Relaxed point defects in Y3BiS6 (P21/m)

Each is one defect in a periodic cell, named by the atoms that it adds and removes. Nearby atoms may have rearranged, and its site needn't be the most stable one. Unless it was free, the lattice is the bulk crystal's, which may come from another functional.

Nb in place of one Bi atom (Bi5NbS36Y18, charge -1, atomic moments summing to 2.4 μB), relaxed in HSE06:
60
Lattice="-11.1569 0 0.0016 3.6921 0 -10.7334 0 -12.0394 0" pbc="T T T"
S 2.277 -8.959 -10.061
S 2.312 -4.933 -10.052
S 2.315 -0.926 -10.035
Y -0.418 -5.044 -9.871
Y -0.46 -9.085 -9.832
S -3.166 -8.997 -9.819
S -3.122 -5.036 -9.825
S -3.164 -0.995 -9.787
Y -0.419 -1.003 -9.798
Y -7.33 -10.916 -8.946
Y -7.341 -6.946 -8.934
Y -7.317 -2.95 -8.94
S -0.944 -11.111 -7.977
S -0.654 -7.062 -8.014
S -0.636 -3.059 -7.992
S -5.925 -4.941 -7.752
S -5.873 -0.891 -7.764
S -5.938 -8.928 -7.733
Nb -3.465 -11.946 -7.45
Bi -3.319 -7.253 -7.381
Bi -3.3 -3.119 -7.284
S -8.703 -10.97 -6.599
S -8.713 -6.917 -6.582
S -8.656 -2.901 -6.57
S -2.234 -8.894 -5.667
S -2.316 -5.094 -5.694
S -2.255 -1.165 -5.644
Y -0.188 -11.001 -5.39
Y -7.448 -8.927 -5.42
Y -7.379 -4.931 -5.402
Y -7.371 -0.905 -5.385
Y -0.123 -6.972 -5.31
Y -0.073 -2.962 -5.302
S -4.879 -11.173 -5.184
S -5.103 -7.056 -5.029
S -5.094 -3.034 -5.007
S 1.167 -9.003 -4.162
S 1.232 -4.962 -4.123
S 1.204 -0.911 -4.143
Bi -3.968 -9.217 -3.557
Bi -4.035 -5.219 -3.413
Bi -4.074 -1.151 -3.389
S -1.597 -10.966 -2.992
S -1.564 -6.922 -2.906
S -1.542 -2.964 -2.933
S -6.771 -9.096 -2.801
S -6.776 -5.026 -2.751
S -6.773 -1.002 -2.738
Y -0.142 -8.96 -1.782
Y -0.103 -4.943 -1.766
Y -0.141 -0.946 -1.782
S -4.34 -7.044 -0.953
S -4.346 -11.068 -0.931
Y -7.056 -11.004 -0.907
Y -7.044 -7.049 -0.947
Y -7.041 -3.04 -0.898
S -4.341 -2.993 -0.926
S -9.787 -10.972 -0.676
S -9.774 -6.976 -0.661
S -9.758 -2.922 -0.655

Nb in place of one Bi atom (Bi5NbS36Y18, charge -2, atomic moments summing to 1.6 μB), relaxed in HSE06:
60
Lattice="-11.1569 0 0.0016 3.6921 0 -10.7334 0 -12.0394 0" pbc="T T T"
S 2.239 -8.987 -10.054
S 2.281 -4.965 -10.054
S 2.282 -0.961 -10.038
S -3.189 -9.001 -9.864
S -3.139 -5.07 -9.869
Y -0.455 -5.043 -9.871
S -3.211 -0.969 -9.852
Y -0.51 -9.092 -9.83
Y -0.458 -1.006 -9.793
Y -7.375 -10.935 -8.941
Y -7.371 -6.98 -8.918
Y -7.357 -2.99 -8.93
S -0.979 -11.128 -7.966
S -0.624 -7.057 -7.992
S -0.649 -3.031 -7.998
S -5.986 -4.985 -7.755
S -5.923 -0.901 -7.78
S -5.995 -8.969 -7.738
Nb -3.472 -12.031 -7.429
Bi -3.363 -2.799 -7.361
Bi -3.245 -7.072 -7.313
S -8.742 -11.011 -6.586
S -8.738 -6.946 -6.554
S -8.673 -2.929 -6.551
S -2.232 -8.9 -5.673
S -2.216 -5.205 -5.626
S -2.18 -1.09 -5.533
Y -0.223 -11.038 -5.364
Y -7.47 -8.965 -5.436
Y -7.385 -4.958 -5.398
Y -7.384 -0.929 -5.382
Y -0.115 -2.994 -5.304
S -4.868 -11.192 -5.192
Y -0.13 -7.01 -5.249
S -5.089 -7.044 -5.033
S -5.05 -3.01 -5.01
S 1.17 -9.059 -4.125
S 1.227 -4.977 -4.101
S 1.196 -0.955 -4.125
Bi -3.946 -9.161 -3.584
Bi -3.948 -5.162 -3.488
Bi -4.075 -1.099 -3.378
S -1.605 -10.981 -2.939
S -1.556 -3.022 -2.911
S -6.759 -9.095 -2.84
S -1.565 -6.982 -2.827
S -6.76 -5.02 -2.774
S -6.784 -1.004 -2.75
Y -0.14 -8.996 -1.753
Y -0.155 -0.976 -1.773
Y -0.097 -4.991 -1.742
Y -7.029 -7.048 -0.971
S -4.363 -11.072 -0.928
Y -7.071 -10.986 -0.931
S -4.337 -7.071 -0.933
Y -7.051 -3.059 -0.917
S -4.358 -2.995 -0.911
S -9.803 -11.015 -0.654
S -9.772 -7.013 -0.633
S -9.775 -2.951 -0.635

W in place of one Bi atom (Bi5S36WY18, charge +3), loosely relaxed in r2SCAN:
60
Lattice="-11.1569 0 0.0016 3.6921 0 -10.7334 0 -12.0394 0" pbc="T T T"
S 2.323 -8.974 -10.088
S 2.314 -4.893 -10.094
S 2.37 -0.898 -9.99
Y -0.388 -9.031 -9.874
S -3.137 -8.961 -9.832
S -3.115 -5.077 -9.771
Y -0.379 -5.105 -9.786
Y -0.33 -0.974 -9.686
S -3.117 -0.737 -9.298
Y -7.264 -10.902 -8.988
Y -7.352 -6.938 -9.03
Y -7.346 -2.969 -8.989
S -0.663 -7.143 -7.987
S -0.657 -3.05 -7.974
S -1.005 -11.046 -7.914
S -5.897 -8.881 -7.803
S -5.854 -4.935 -7.781
S -5.563 -0.689 -7.581
Bi -3.508 -7.495 -7.535
Bi -3.474 -3.511 -7.51
W -3.361 -11.662 -7.066
S -8.673 -10.942 -6.66
S -8.619 -6.84 -6.632
S -8.577 -2.844 -6.608
S -2.64 -9.543 -5.958
S -2.257 -5.048 -5.755
S -2.445 -1.062 -5.773
Y -0.042 -10.885 -5.353
Y -7.406 -8.893 -5.45
Y 0.056 -6.824 -5.399
Y -7.304 -4.868 -5.378
Y -0.022 -2.976 -5.337
Y -7.381 -0.863 -5.323
S -5.063 -11.156 -5.162
S -5.04 -7.107 -5.035
S -5.111 -3.002 -4.973
S 1.22 -8.883 -4.194
S 1.17 -0.896 -4.167
S 1.308 -4.874 -4.119
Bi -4.081 -9.288 -3.461
Bi -3.827 -5.258 -3.531
S -1.561 -6.947 -3.111
S -1.59 -10.94 -3.042
S -1.609 -2.936 -2.997
Bi -4.274 -1.319 -3.029
S -6.794 -9.213 -2.791
S -6.753 -5.05 -2.733
S -6.902 -1.037 -2.612
Y -0.135 -8.956 -1.828
Y -0.12 -4.936 -1.818
Y -0.191 -0.905 -1.808
Y -7.043 -7.101 -1.05
S -4.308 -7.044 -0.957
Y -7.15 -3.185 -0.963
S -4.356 -11.121 -0.904
Y -7.094 -11.038 -0.784
S -4.44 -2.903 -0.831
S -9.78 -10.965 -0.722
S -9.767 -6.945 -0.729
S -9.788 -2.894 -0.67

W in place of one Bi atom (Bi5S36WY18, charge +1, atomic moments summing to 1.8 μB), loosely relaxed in r2SCAN:
60
Lattice="-11.1569 0 0.0016 3.6921 0 -10.7334 0 -12.0394 0" pbc="T T T"
S 2.304 -8.938 -10.068
S 2.339 -4.869 -10.061
S 2.363 -0.899 -9.991
Y -0.405 -9.084 -9.842
S -3.155 -8.99 -9.821
S -3.108 -5.082 -9.78
Y -0.379 -5.106 -9.83
Y -0.36 -1.037 -9.755
S -3.129 -0.867 -9.487
Y -7.289 -10.893 -8.97
Y -7.338 -6.902 -8.993
Y -7.253 -2.914 -8.948
S -0.974 -11.127 -7.95
S -0.675 -7.149 -7.978
S -0.602 -3.111 -7.984
S -5.922 -8.884 -7.761
S -5.862 -4.927 -7.767
S -5.67 -0.732 -7.67
Bi -3.468 -7.454 -7.538
Bi -3.326 -3.328 -7.333
W -3.427 -11.582 -7.207
S -8.703 -10.945 -6.645
S -8.665 -6.842 -6.617
S -8.597 -2.848 -6.602
S -2.645 -9.51 -5.991
S -2.257 -5.055 -5.682
S -2.386 -1.065 -5.749
Y -0.157 -10.968 -5.369
Y -7.474 -8.893 -5.436
Y 0.008 -6.821 -5.37
Y -7.331 -4.872 -5.38
Y -0.064 -2.909 -5.328
Y -7.39 -0.863 -5.331
S -5.026 -11.242 -5.161
S -5.082 -7.092 -5.027
S -5.098 -3.075 -5
S 1.144 -8.927 -4.213
S 1.276 -4.86 -4.118
S 1.201 -0.879 -4.134
Bi -4.096 -9.3 -3.511
Bi -3.966 -5.26 -3.446
Bi -4.092 -1.273 -3.29
S -1.56 -6.936 -3.056
S -1.602 -10.958 -2.993
S -1.578 -2.908 -2.963
S -6.811 -9.183 -2.799
S -6.781 -5.014 -2.711
S -6.81 -1.045 -2.658
Y -0.157 -8.95 -1.815
Y -0.117 -4.919 -1.789
Y -0.145 -0.899 -1.775
Y -7.046 -7.061 -0.997
S -4.32 -7.083 -0.962
S -4.345 -11.102 -0.908
Y -7.062 -3.081 -0.862
S -4.356 -2.988 -0.88
Y -7.07 -11.075 -0.833
S -9.771 -10.935 -0.7
S -9.776 -6.948 -0.713
S -9.751 -2.9 -0.676

W in place of one Bi atom (Bi5S36WY18, charge -1, atomic moments summing to 1.7 μB), loosely relaxed in r2SCAN:
60
Lattice="-11.1569 0 0.0016 3.6921 0 -10.7334 0 -12.0394 0" pbc="T T T"
S 2.277 -4.935 -10.062
S 2.233 -8.984 -10.042
S 2.305 -0.927 -10
S -3.207 -8.994 -9.853
S -3.15 -5.097 -9.865
Y -0.447 -5.074 -9.876
Y -0.518 -9.104 -9.822
Y -0.417 -1.035 -9.761
S -3.207 -0.98 -9.736
Y -7.336 -10.898 -8.95
Y -7.383 -6.958 -8.941
Y -7.352 -2.977 -8.947
S -0.64 -7.084 -8.01
S -0.653 -3.083 -7.98
S -1.144 -11.205 -7.908
S -5.958 -4.966 -7.777
S -5.849 -0.885 -7.777
S -5.968 -8.921 -7.739
Bi -3.327 -7.177 -7.372
Bi -3.402 -2.993 -7.397
W -3.475 -0.163 -7.362
S -8.74 -10.986 -6.618
S -8.746 -6.898 -6.58
S -8.649 -2.88 -6.562
S -2.212 -8.889 -5.672
S -2.254 -5.121 -5.671
S -2.179 -1.066 -5.536
Y -7.49 -8.918 -5.443
Y -7.377 -4.923 -5.397
Y -7.372 -0.892 -5.357
S -4.824 -11.26 -5.282
Y -0.216 -10.998 -5.341
Y -0.132 -6.972 -5.292
Y -0.084 -2.971 -5.3
S -5.107 -7.045 -5.044
S -5.07 -3.024 -5.022
S 1.169 -9.003 -4.123
S 1.232 -4.957 -4.099
S 1.2 -0.919 -4.106
Bi -3.905 -9.169 -3.604
Bi -3.937 -5.158 -3.504
Bi -4.032 -1.119 -3.363
S -1.614 -10.957 -2.913
S -6.762 -9.163 -2.858
S -1.578 -6.952 -2.854
S -1.562 -2.984 -2.907
S -6.783 -5.023 -2.765
S -6.777 -1.005 -2.721
Y -0.146 -0.951 -1.753
Y -0.135 -8.966 -1.744
Y -0.094 -4.965 -1.747
Y -7.046 -7.079 -1.012
S -4.359 -11.11 -0.887
Y -7.07 -11 -0.912
S -4.345 -7.11 -0.941
Y -7.053 -3.081 -0.917
S -4.358 -2.987 -0.89
S -9.787 -10.99 -0.664
S -9.775 -6.984 -0.647
S -9.761 -2.928 -0.64

W in place of one Bi atom (Bi5S36WY18, charge -3), loosely relaxed in r2SCAN:
60
Lattice="-11.1569 0 0.0016 3.6921 0 -10.7334 0 -12.0394 0" pbc="T T T"
S 2.279 -4.964 -10.08
S 2.212 -8.978 -10.043
S 2.26 -0.935 -10.046
Y -0.538 -9.09 -9.805
S -3.222 -8.982 -9.84
S -3.157 -5.016 -9.834
Y -0.458 -5.024 -9.821
S -3.241 -0.941 -9.815
Y -0.488 -1.029 -9.735
Y -7.366 -10.92 -8.966
Y -7.376 -2.975 -8.973
Y -7.379 -6.961 -8.932
S -0.621 -7.075 -7.965
S -0.54 -3.064 -7.973
S -5.9 -0.928 -7.954
S -1.143 -11.147 -7.935
S -5.996 -8.941 -7.751
S -5.962 -4.965 -7.792
W -3.504 -0.158 -7.426
Bi -3.274 -7.13 -7.258
Bi -3.41 -2.868 -7.278
S -8.729 -11.014 -6.612
S -8.73 -6.927 -6.556
S -8.612 -2.917 -6.553
S -2.235 -8.905 -5.6
S -2.219 -5.201 -5.596
S -2.185 -1.137 -5.618
S -4.783 -11.458 -5.55
Y -0.26 -11.027 -5.373
Y -7.466 -8.947 -5.44
Y -7.324 -4.947 -5.39
Y -7.269 -0.923 -5.439
Y -0.06 -2.987 -5.307
Y -0.127 -6.997 -5.241
S -5.14 -7.03 -5.02
S -5.077 -3.055 -4.964
S 1.152 -9.062 -4.125
S 1.273 -4.974 -4.098
S 1.211 -0.933 -4.134
Bi -4.062 -9.208 -3.58
Bi -3.94 -5.184 -3.435
Bi -3.984 -1.024 -3.421
S -1.616 -11.023 -2.937
S -1.536 -3.013 -2.918
S -6.849 -9.067 -2.813
S -1.519 -6.911 -2.79
S -6.751 -0.935 -2.77
S -6.785 -5.007 -2.737
Y -0.186 -8.981 -1.755
Y -0.138 -0.963 -1.78
Y -0.049 -4.965 -1.741
S -4.373 -11.071 -0.886
Y -7.081 -10.961 -0.92
Y -7.039 -7.014 -0.931
S -4.353 -7.034 -0.86
Y -7.018 -3.013 -0.92
S -4.344 -3.003 -0.861
S -9.806 -10.983 -0.68
S -9.743 -2.928 -0.656
S -9.769 -7.024 -0.635

W in place of one Bi atom (Bi5S36WY18, charge -2, atomic moments summing to 0.9 μB), loosely relaxed in r2SCAN:
60
Lattice="-11.1569 0 0.0016 3.6921 0 -10.7334 0 -12.0394 0" pbc="T T T"
S 2.276 -4.945 -10.061
S 2.218 -8.957 -10.041
S 2.278 -0.925 -10.028
S -3.223 -9 -9.851
Y -0.464 -5.062 -9.853
Y -0.536 -9.11 -9.826
S -3.161 -5.088 -9.844
Y -0.456 -1.054 -9.751
S -3.225 -0.964 -9.793
Y -7.362 -10.894 -8.961
Y -7.369 -6.942 -8.933
Y -7.362 -2.96 -8.944
S -0.624 -7.089 -7.989
S -0.571 -3.09 -7.985
S -1.12 -11.185 -7.931
S -5.961 -4.949 -7.77
S -5.898 -0.86 -7.84
S -5.99 -8.925 -7.74
Bi -3.294 -7.105 -7.358
W -3.501 -0.107 -7.404
Bi -3.423 -2.835 -7.297
S -8.75 -10.991 -6.614
S -8.746 -6.891 -6.575
S -8.629 -2.885 -6.542
S -2.219 -8.891 -5.674
S -2.231 -5.175 -5.631
S -2.201 -1.089 -5.579
Y -7.505 -8.916 -5.451
Y -0.226 -11.017 -5.368
Y -7.359 -4.924 -5.386
Y -7.328 -0.891 -5.374
S -4.79 -11.341 -5.339
Y -0.13 -6.973 -5.264
Y -0.077 -2.969 -5.319
S -5.113 -7.052 -5.04
S -5.065 -3.042 -4.972
S 1.155 -9.024 -4.123
S 1.243 -4.951 -4.095
S 1.209 -0.921 -4.116
Bi -3.972 -9.232 -3.658
Bi -3.923 -5.21 -3.457
Bi -3.982 -1.157 -3.358
S -1.615 -10.99 -2.939
S -6.795 -9.146 -2.864
S -1.553 -2.985 -2.918
S -1.562 -6.946 -2.823
S -6.788 -5.029 -2.754
S -6.777 -1.007 -2.727
Y -0.136 -0.95 -1.764
Y -0.164 -8.977 -1.748
Y -0.084 -4.964 -1.738
Y -7.026 -7.062 -0.978
S -4.351 -11.104 -0.884
Y -7.061 -11.004 -0.918
S -4.332 -7.097 -0.93
Y -7.034 -3.064 -0.898
S -4.347 -3.019 -0.879
S -9.793 -10.979 -0.673
S -9.77 -7.005 -0.65
S -9.757 -2.927 -0.641

W in place of one Bi atom (Bi5S36WY18, atomic moments summing to 2.6 μB), loosely relaxed in r2SCAN:
60
Lattice="-11.1569 0 0.0016 3.6921 0 -10.7334 0 -12.0394 0" pbc="T T T"
S 2.311 -4.918 -10.053
S 2.266 -8.965 -10.046
S 2.317 -0.91 -10
Y -0.404 -5.072 -9.861
Y -0.473 -9.091 -9.831
S -3.19 -8.993 -9.822
S -3.135 -5.045 -9.797
Y -0.4 -1.033 -9.75
S -3.182 -0.99 -9.669
Y -7.32 -10.903 -8.955
Y -7.358 -6.941 -8.952
Y -7.325 -2.944 -8.954
S -0.655 -7.094 -8.018
S -0.636 -3.109 -7.983
S -1.115 -11.157 -7.918
S -5.904 -4.935 -7.756
S -5.935 -8.911 -7.741
S -5.81 -0.877 -7.748
Bi -3.385 -7.381 -7.427
W -3.488 -0.009 -7.395
Bi -3.366 -3.349 -7.342
S -8.727 -10.964 -6.629
S -8.718 -6.888 -6.596
S -8.639 -2.875 -6.576
S -2.213 -8.907 -5.654
S -2.306 -5.091 -5.673
S -2.297 -1.145 -5.674
Y -0.198 -10.992 -5.359
Y -7.476 -8.905 -5.422
Y -7.383 -4.91 -5.378
Y -7.383 -0.88 -5.356
S -4.851 -11.212 -5.253
Y -0.118 -6.966 -5.327
Y -0.072 -2.962 -5.314
S -5.127 -7.065 -5.029
S -5.116 -3.055 -5.003
S 1.165 -8.989 -4.149
S 1.228 -4.948 -4.117
S 1.195 -0.909 -4.126
Bi -3.933 -9.202 -3.577
Bi -4.031 -5.201 -3.421
Bi -4.049 -1.164 -3.368
S -1.615 -10.967 -2.959
S -1.583 -6.924 -2.905
S -1.567 -2.945 -2.936
S -6.785 -9.146 -2.808
S -6.806 -5.02 -2.725
S -6.783 -1 -2.711
Y -0.146 -8.953 -1.77
Y -0.11 -4.944 -1.769
Y -0.145 -0.932 -1.765
Y -7.061 -7.071 -0.98
S -4.352 -11.109 -0.882
Y -7.067 -11.016 -0.894
S -4.351 -7.079 -0.948
Y -7.061 -3.048 -0.893
S -4.359 -2.984 -0.898
S -9.781 -10.963 -0.675
S -9.777 -6.97 -0.665
S -9.764 -2.918 -0.659

W in place of one Bi atom (Bi5S36WY18, charge +2, atomic moments summing to 0.9 μB), loosely relaxed in r2SCAN:
60
Lattice="-11.1569 0 0.0016 3.6921 0 -10.7334 0 -12.0394 0" pbc="T T T"
S 2.31 -8.96 -10.079
S 2.332 -4.873 -10.072
S 2.365 -0.898 -9.989
Y -0.397 -9.071 -9.846
S -3.145 -8.987 -9.819
S -3.113 -5.089 -9.759
Y -0.371 -5.108 -9.808
Y -0.349 -1.026 -9.715
S -3.121 -0.788 -9.371
Y -7.27 -10.902 -8.976
Y -7.353 -6.927 -9.021
Y -7.294 -2.928 -8.964
S -0.668 -7.152 -7.978
S -0.648 -3.098 -7.98
S -0.959 -11.113 -7.925
S -5.912 -8.88 -7.783
S -5.85 -4.936 -7.769
S -5.626 -0.717 -7.63
Bi -3.485 -7.486 -7.546
Bi -3.442 -3.475 -7.446
W -3.376 -11.633 -7.115
S -8.686 -10.944 -6.652
S -8.637 -6.84 -6.624
S -8.59 -2.851 -6.606
S -2.668 -9.54 -5.992
S -2.266 -5.058 -5.721
S -2.388 -0.995 -5.695
Y -0.085 -10.935 -5.364
Y -7.436 -8.899 -5.443
Y 0.034 -6.817 -5.383
Y -7.319 -4.871 -5.368
Y -0.053 -2.929 -5.342
Y -7.388 -0.864 -5.329
S -5.048 -11.232 -5.136
S -5.065 -7.113 -5.028
S -5.098 -3.06 -4.993
S 1.182 -8.902 -4.204
S 1.287 -4.855 -4.122
S 1.195 -0.892 -4.142
Bi -4.111 -9.322 -3.453
Bi -3.895 -5.277 -3.498
Bi -4.172 -1.308 -3.179
S -1.557 -6.937 -3.082
S -1.59 -10.946 -3.017
S -1.591 -2.926 -2.977
S -6.811 -9.206 -2.789
S -6.771 -5.049 -2.712
S -6.849 -1.051 -2.633
Y -0.145 -8.948 -1.821
Y -0.114 -4.928 -1.8
Y -0.168 -0.905 -1.788
Y -7.041 -7.097 -1.015
S -4.313 -7.077 -0.956
S -4.351 -11.116 -0.909
Y -7.098 -3.145 -0.923
S -4.395 -2.96 -0.858
Y -7.085 -11.072 -0.799
S -9.777 -10.947 -0.714
S -9.763 -6.948 -0.721
S -9.762 -2.897 -0.668

W in place of one Bi atom (Bi5S36WY18, charge +4, atomic moments summing to 0.7 μB), loosely relaxed in r2SCAN:
60
Lattice="-11.1569 0 0.0016 3.6921 0 -10.7334 0 -12.0394 0" pbc="T T T"
S 2.31 -8.982 -10.108
S 2.274 -4.955 -10.137
S 2.386 -0.906 -9.977
Y -0.396 -9.023 -9.89
S -3.133 -8.95 -9.834
S -3.143 -5.066 -9.788
Y -0.417 -5.097 -9.798
Y -0.264 -0.989 -9.678
S -3.242 -0.563 -9.135
Y -7.275 -10.858 -9.014
Y -7.35 -6.965 -9.045
Y -7.439 -3.066 -9.03
S -0.673 -7.134 -8.008
S -0.683 -3.037 -7.978
S -1.002 -11.048 -7.911
S -5.885 -8.878 -7.813
S -5.868 -4.939 -7.798
S -5.366 -0.572 -7.652
Bi -3.492 -7.467 -7.551
Bi -3.477 -3.524 -7.465
W -3.289 -11.564 -6.947
S -8.624 -11.001 -6.655
S -8.627 -6.866 -6.655
S -8.575 -2.837 -6.616
S -2.571 -9.464 -5.892
S -2.261 -5.054 -5.756
S -2.39 -1.015 -5.689
Y -7.394 -8.907 -5.468
Y 0.054 -6.872 -5.417
Y -7.317 -4.888 -5.411
Y -0.021 -10.92 -5.329
Y -0.029 -2.987 -5.338
Y -7.402 -0.906 -5.26
S -5.06 -11.125 -5.164
S -5.027 -7.112 -5.046
S -5.128 -2.974 -4.988
S 1.236 -8.911 -4.199
S 1.296 -4.901 -4.144
S 1.191 -0.93 -4.142
Bi -3.835 -5.272 -3.516
Bi -4.07 -9.215 -3.446
S -1.581 -6.971 -3.135
S -1.586 -10.953 -3.014
S -1.627 -2.95 -2.992
Bi -4.251 -1.319 -3.022
S -6.783 -9.191 -2.806
S -6.744 -5.099 -2.782
S -6.896 -1.029 -2.585
Y -0.128 -8.965 -1.842
Y -0.125 -4.959 -1.847
Y -0.194 -0.925 -1.805
Y -7.061 -7.102 -1.044
S -4.315 -7.044 -0.984
Y -7.179 -3.244 -1.049
S -4.386 -11.159 -0.859
Y -7.116 -10.98 -0.836
S -4.482 -2.881 -0.816
S -9.787 -10.983 -0.725
S -9.772 -6.948 -0.745
S -9.799 -2.917 -0.649

W in place of one Bi atom (Bi5S36WY18, charge +4, atomic moments summing to 0.6 μB), loosely relaxed in HSE06:
60
Lattice="-11.1569 0 0.0016 3.6921 0 -10.7334 0 -12.0394 0" pbc="T T T"
S 2.314 -8.972 -10.106
S 2.264 -4.954 -10.136
S 2.39 -0.901 -9.976
Y -0.4 -9.022 -9.898
S -3.132 -8.945 -9.838
S -3.142 -5.059 -9.781
Y -0.424 -5.106 -9.792
Y -0.26 -0.983 -9.66
S -3.263 -0.543 -9.111
Y -7.276 -10.849 -9.02
Y -7.348 -6.951 -9.049
Y -7.446 -3.072 -9.039
S -0.68 -7.141 -8.007
S -0.69 -3.043 -7.977
S -1.005 -11.046 -7.906
S -5.9 -8.864 -7.81
S -5.872 -4.928 -7.782
S -5.339 -0.555 -7.67
Bi -3.476 -7.513 -7.563
Bi -3.473 -3.562 -7.476
W -3.281 -11.564 -6.932
S -8.612 -10.998 -6.648
S -8.616 -6.856 -6.65
S -8.567 -2.832 -6.613
S -2.581 -9.471 -5.897
S -2.262 -5.061 -5.76
S -2.411 -1.02 -5.698
Y -7.398 -8.904 -5.468
Y 0.067 -6.861 -5.423
Y -7.319 -4.875 -5.405
Y -0.013 -10.915 -5.332
Y -0.019 -2.988 -5.338
Y -7.405 -0.903 -5.254
S -5.059 -11.118 -5.182
S -5.017 -7.133 -5.034
S -5.14 -2.968 -4.971
S 1.234 -8.9 -4.208
S 1.19 -0.928 -4.153
S 1.298 -4.897 -4.144
Bi -4.097 -9.241 -3.467
Bi -3.825 -5.307 -3.53
S -1.564 -6.953 -3.145
S -1.566 -10.947 -3.034
S -1.603 -2.947 -3.002
Bi -4.281 -1.358 -3.003
S -6.779 -9.197 -2.803
S -6.736 -5.102 -2.781
S -6.9 -1.033 -2.578
Y -0.134 -8.966 -1.847
Y -0.121 -4.948 -1.839
Y -0.194 -0.914 -1.814
Y -7.186 -3.256 -1.053
Y -7.054 -7.098 -1.048
S -4.32 -7.036 -0.977
S -4.397 -11.167 -0.838
Y -7.111 -10.982 -0.827
S -9.772 -6.95 -0.751
S -4.5 -2.872 -0.801
S -9.786 -10.974 -0.728
S -9.799 -2.905 -0.653

W in place of one Bi atom (Bi5S36WY18, charge +3), loosely relaxed in HSE06:
60
Lattice="-11.1569 0 0.0016 3.6921 0 -10.7334 0 -12.0394 0" pbc="T T T"
S 2.321 -8.961 -10.088
S 2.317 -4.881 -10.086
S 2.37 -0.889 -9.992
Y -0.394 -9.028 -9.879
S -3.135 -8.955 -9.836
S -3.106 -5.071 -9.773
Y -0.374 -5.116 -9.777
Y -0.342 -0.964 -9.667
S -3.127 -0.722 -9.288
Y -7.269 -10.891 -8.996
Y -7.351 -6.926 -9.035
Y -7.337 -2.954 -8.99
S -0.666 -7.151 -7.982
S -0.661 -3.056 -7.968
S -1.028 -11.045 -7.906
S -5.91 -8.868 -7.801
S -5.857 -4.925 -7.769
S -5.569 -0.674 -7.586
Bi -3.496 -7.555 -7.545
Bi -3.451 -3.56 -7.521
W -3.374 -11.67 -7.061
S -8.667 -10.934 -6.656
S -8.607 -6.829 -6.626
S -8.566 -2.842 -6.604
S -2.659 -9.569 -5.962
S -2.246 -5.057 -5.755
S -2.488 -1.07 -5.79
Y -7.408 -8.889 -5.452
Y -0.036 -10.879 -5.356
Y 0.073 -6.818 -5.399
Y -7.299 -4.857 -5.37
Y -0.004 -2.977 -5.33
Y -7.379 -0.857 -5.328
S -5.074 -11.144 -5.189
S -5.031 -7.124 -5.024
S -5.107 -3.009 -4.954
S 1.219 -8.878 -4.199
S 1.171 -0.89 -4.181
S 1.314 -4.873 -4.117
Bi -4.113 -9.31 -3.471
Bi -3.82 -5.291 -3.549
S -1.569 -10.928 -3.056
S -1.546 -6.932 -3.122
S -1.587 -2.933 -3.008
Bi -4.3 -1.366 -3.008
S -6.79 -9.219 -2.792
S -6.743 -5.051 -2.728
S -6.902 -1.038 -2.611
Y -0.138 -8.948 -1.829
Y -0.119 -4.926 -1.811
Y -0.192 -0.897 -1.818
Y -7.035 -7.101 -1.056
Y -7.157 -3.187 -0.968
S -4.362 -11.122 -0.889
S -4.31 -7.037 -0.948
Y -7.089 -11.042 -0.775
S -4.455 -2.893 -0.816
S -9.783 -10.956 -0.728
S -9.763 -6.939 -0.733
S -9.789 -2.885 -0.675

W in place of one Bi atom (Bi5S36WY18, charge +2, atomic moments summing to 0.9 μB), relaxed in HSE06:
60
Lattice="-11.1569 0 0.0016 3.6921 0 -10.7334 0 -12.0394 0" pbc="T T T"
S 2.318 -8.949 -10.081
S 2.345 -4.866 -10.067
S 2.371 -0.894 -9.992
Y -0.396 -9.068 -9.844
S -3.141 -8.978 -9.823
S -3.106 -5.082 -9.761
Y -0.366 -5.112 -9.81
Y -0.36 -1.021 -9.707
S -3.129 -0.776 -9.361
Y -7.271 -10.893 -8.974
Y -7.347 -6.919 -9.014
Y -7.281 -2.918 -8.959
S -0.686 -7.15 -7.974
S -0.663 -3.109 -7.977
S -0.998 -11.119 -7.923
S -5.919 -8.872 -7.769
S -5.855 -4.926 -7.754
Bi -3.471 -7.531 -7.561
S -5.612 -0.7 -7.628
Bi -3.425 -3.516 -7.461
W -3.383 -11.663 -7.108
S -8.675 -10.935 -6.638
S -8.63 -6.831 -6.616
S -8.583 -2.845 -6.602
S -2.696 -9.573 -6.011
S -2.271 -5.068 -5.722
S -2.4 -1.003 -5.698
Y -0.088 -10.937 -5.37
Y -7.44 -8.89 -5.438
Y 0.045 -6.806 -5.381
Y -7.322 -4.859 -5.364
Y -0.044 -2.927 -5.337
Y -7.381 -0.858 -5.337
S -5.03 -11.244 -5.141
S -5.05 -7.129 -5.022
S -5.084 -3.072 -4.985
S 1.177 -8.9 -4.213
S 1.2 -0.888 -4.156
S 1.289 -4.85 -4.125
Bi -4.134 -9.336 -3.455
Bi -3.904 -5.298 -3.506
Bi -4.197 -1.341 -3.17
S -1.548 -6.921 -3.095
S -1.577 -10.938 -3.034
S -1.572 -2.919 -2.987
S -6.795 -9.207 -2.787
S -6.756 -5.043 -2.709
S -6.841 -1.056 -2.637
Y -0.15 -8.942 -1.827
Y -0.116 -4.92 -1.804
Y -0.167 -0.896 -1.799
Y -7.041 -7.09 -1.02
S -4.324 -7.073 -0.95
S -4.36 -11.109 -0.9
Y -7.105 -3.141 -0.919
S -4.408 -2.953 -0.852
Y -7.083 -11.074 -0.794
S -9.781 -10.939 -0.709
S -9.769 -6.94 -0.717
S -9.767 -2.894 -0.67
